Relaxed structures from a DFT study of gaseous GeH2Me; name: dihydrido(methyl)germanium

They can include metastable forms and fragments. An ion may have rearranged or come apart. Learned potentials proposed many of the starting structures.

The neutral form of GeH2Me (1 C, 1 Ge and 5 H atoms, doublet), relaxed in ωB97X-D3(BJ):
7
pbc="F F F"
Ge 0.138 -0.799 0.802
H 0.581 -0.046 2.075
H 1.294 -1.695 0.308
C -0.426 0.453 -0.595
H 0.411 1.104 -0.863
H -0.747 -0.089 -1.486
H -1.251 1.072 -0.241

The cation of GeH2Me (1 C, 1 Ge and 5 H atoms, charge +1, singlet), relaxed in ωB97X-D3(BJ):
7
pbc="F F F"
Ge 0.638 -0.56 0.553
H 1.138 -0.034 1.891
H 1.168 -1.912 0.1
C -0.573 0.459 -0.493
H -0.027 1.335 -0.867
H -0.964 -0.118 -1.329
H -1.38 0.829 0.145

The anion of GeH2Me (1 C, 1 Ge and 5 H atoms, charge -1, singlet), relaxed in ωB97X-D3(BJ):
7
pbc="F F F"
Ge 0.787 1.001 -0.367
H 2.005 0.179 0.301
H 0.932 0.256 -1.791
C -0.709 -0.201 0.356
H -0.845 -0.012 1.427
H -0.518 -1.27 0.218
H -1.652 0.048 -0.144
